Relaxed surfaces of RbScTe2 (R-3m)

Miller indices refer to the conventional cell with roughly a = 4.3 Å, c = 25.1 Å. A slab's termination, or an adsorbate's site, needn't be the most stable one. Unless it was free, the lattice is the bulk crystal's, which may come from another functional.

A (10-14) slab (5 Rb, 5 Sc and 10 Te atoms), relaxed in r2SCAN+rVV10:
20
Lattice="4.3019 0 0 0 9.7477 0 0 0 29.2215" pbc="T T F"
Rb 2.151 3.978 7.882
Te 0 6.96 7.879
Te 0 1.094 8.428
Sc 2.151 8.796 8.514
Rb 0 5.919 11.342
Te 2.151 8.81 11.315
Sc 0 1.119 11.398
Te 2.151 3.099 11.613
Te 0 0.971 14.365
Sc 2.151 2.975 14.611
Rb 2.151 7.849 14.611
Te 0 4.98 14.856
Te 2.151 2.852 17.609
Sc 0 4.832 17.823
Rb 0 0.032 17.88
Te 2.151 6.889 17.906
Sc 2.151 6.903 20.708
Te 0 4.857 20.793
Rb 2.151 1.973 21.339
Te 0 8.738 21.342

A (10-17) slab (12 Rb, 12 Sc and 24 Te atoms), relaxed in r2SCAN+rVV10:
48
Lattice="8.6037 0 0 -2.1509 12.0793 0 0 0 31.4206" pbc="T T F"
Rb 6.453 11.615 7.837
Te 0.037 9.247 8.971
Te 4.265 9.249 8.973
Te -0.007 5.368 9.447
Te 4.309 5.396 9.454
Sc 2.147 7.316 9.596
Sc 6.456 7.349 9.598
Rb 2.193 2.69 10.449
Rb 6.41 2.683 10.446
Te 0.001 0.015 11.454
Te 2.15 12.074 11.49
Sc 0.012 10.108 11.798
Sc 4.29 10.107 11.795
Te 2.15 8.094 12.286
Te 6.454 8.109 12.288
Rb -0.004 5.331 13.103
Rb 4.306 5.342 13.113
Te 2.153 2.674 14.116
Te 6.451 2.674 14.113
Sc -0.003 0.681 14.403
Sc 4.304 0.663 14.391
Te -0.009 10.754 14.694
Te 4.311 10.751 14.692
Rb 2.148 8.05 15.71
Rb 6.456 8.037 15.711
Te 0.009 5.332 16.727
Te 4.293 5.335 16.729
Sc 2.154 3.327 17.017
Sc 6.45 3.345 17.03
Te -0.002 1.333 17.305
Te 4.304 1.333 17.308
Rb 4.298 10.744 18.308
Rb 0.004 10.755 18.318
Te 2.15 7.977 19.133
Te 6.454 7.993 19.134
Sc -0.012 5.979 19.622
Sc 4.314 5.979 19.626
Te 6.454 4.012 19.931
Te 2.15 3.992 19.967
Rb -0.042 1.317 20.972
Rb 4.344 1.324 20.974
Sc 2.147 8.737 21.823
Sc 6.456 8.77 21.825
Te 0.007 10.718 21.974
Te 4.295 10.69 21.966
Te -0.037 6.84 22.449
Te 4.338 6.838 22.448
Rb 2.151 4.472 23.583

A (10-11) slab (8 Rb, 8 Sc and 16 Te atoms), relaxed in r2SCAN+rVV10:
32
Lattice="8.6037 0 0 -2.1509 8.4786 0 0 0 30.6414" pbc="T T F"
Rb -0.015 0.242 7.7
Te 2.15 2.889 8.712
Te 6.457 2.934 8.69
Sc 0.013 4.287 10.019
Sc 4.291 4.278 10.016
Te 2.156 6.196 10.746
Te 6.448 6.256 10.696
Rb 2.209 0.506 11.444
Rb 6.394 0.515 11.425
Te -0.012 3.203 12.611
Te 4.314 3.221 12.618
Sc 2.145 5.072 13.478
Sc 6.458 5.09 13.485
Te 0.003 6.833 14.443
Te 4.299 6.823 14.449
Rb -0.004 1.086 15.312
Rb 4.306 1.096 15.329
Te 2.148 3.828 16.199
Te 6.456 3.838 16.192
Sc 0.006 5.589 17.164
Sc 4.296 5.571 17.156
Te 6.441 7.44 18.023
Te 2.163 7.458 18.03
Rb 2.093 1.677 19.197
Rb 6.512 1.668 19.216
Te 4.307 4.406 19.946
Te -0.005 4.466 19.896
Sc 2.138 6.374 20.623
Sc 6.464 6.383 20.626
Te 0.001 7.773 21.93
Te 4.298 7.727 21.951
Rb 4.316 1.941 22.942

A (1 0 -1 10) slab (14 Rb, 14 Sc and 28 Te atoms), relaxed in r2SCAN+rVV10:
56
Lattice="8.6037 0 0 0 14.9853 0 0 0 29.6837" pbc="T T F"
Rb 0 6.579 7.31
Rb 4.302 6.582 7.311
Te 0 3.202 7.975
Te 4.302 3.204 7.974
Sc 2.15 1.405 8.897
Sc 6.453 1.405 8.897
Te 0 14.442 9.082
Te 4.302 14.44 9.066
Te 2.15 6.407 10.011
Te 6.453 6.407 10.011
Rb 2.151 11.852 10.481
Rb 6.452 11.852 10.481
Sc 0 4.476 10.691
Sc 4.302 4.474 10.688
Te 2.151 2.576 11.44
Te 6.452 2.576 11.44
Te 0 9.461 12.064
Te 4.302 9.468 12.071
Sc 2.156 7.59 12.749
Sc 6.447 7.59 12.749
Rb 0 14.964 12.712
Rb 4.302 14.951 12.69
Te 0 5.638 13.377
Te 4.302 5.631 13.376
Te 2.145 12.529 14.161
Te 6.458 12.529 14.161
Rb 2.138 3.118 14.819
Rb 6.466 3.118 14.819
Sc 0 10.604 14.787
Sc 4.302 10.63 14.816
Te 2.154 8.703 15.47
Te 6.449 8.703 15.47
Te 4.302 0.632 16.248
Te 0 0.611 16.29
Rb 4.302 6.241 16.925
Rb 0 6.278 16.935
Sc 2.165 13.684 16.904
Sc 6.438 13.684 16.904
Te 0 11.746 17.56
Te 4.302 11.781 17.564
Te 2.128 3.685 18.185
Te 6.475 3.685 18.185
Sc 0 1.777 19.045
Sc 4.302 1.836 18.955
Rb 2.206 9.287 19.036
Rb 6.397 9.287 19.036
Te 2.2 14.873 19.651
Te 6.403 14.873 19.651
Te 4.302 6.815 20.534
Te 0 6.881 20.559
Sc 2.11 4.877 20.725
Sc 6.493 4.877 20.725
Rb 0 12.616 20.946
Te 4.302 3.153 21.618
Te 0 3.056 21.658
Rb 4.302 14.891 22.524
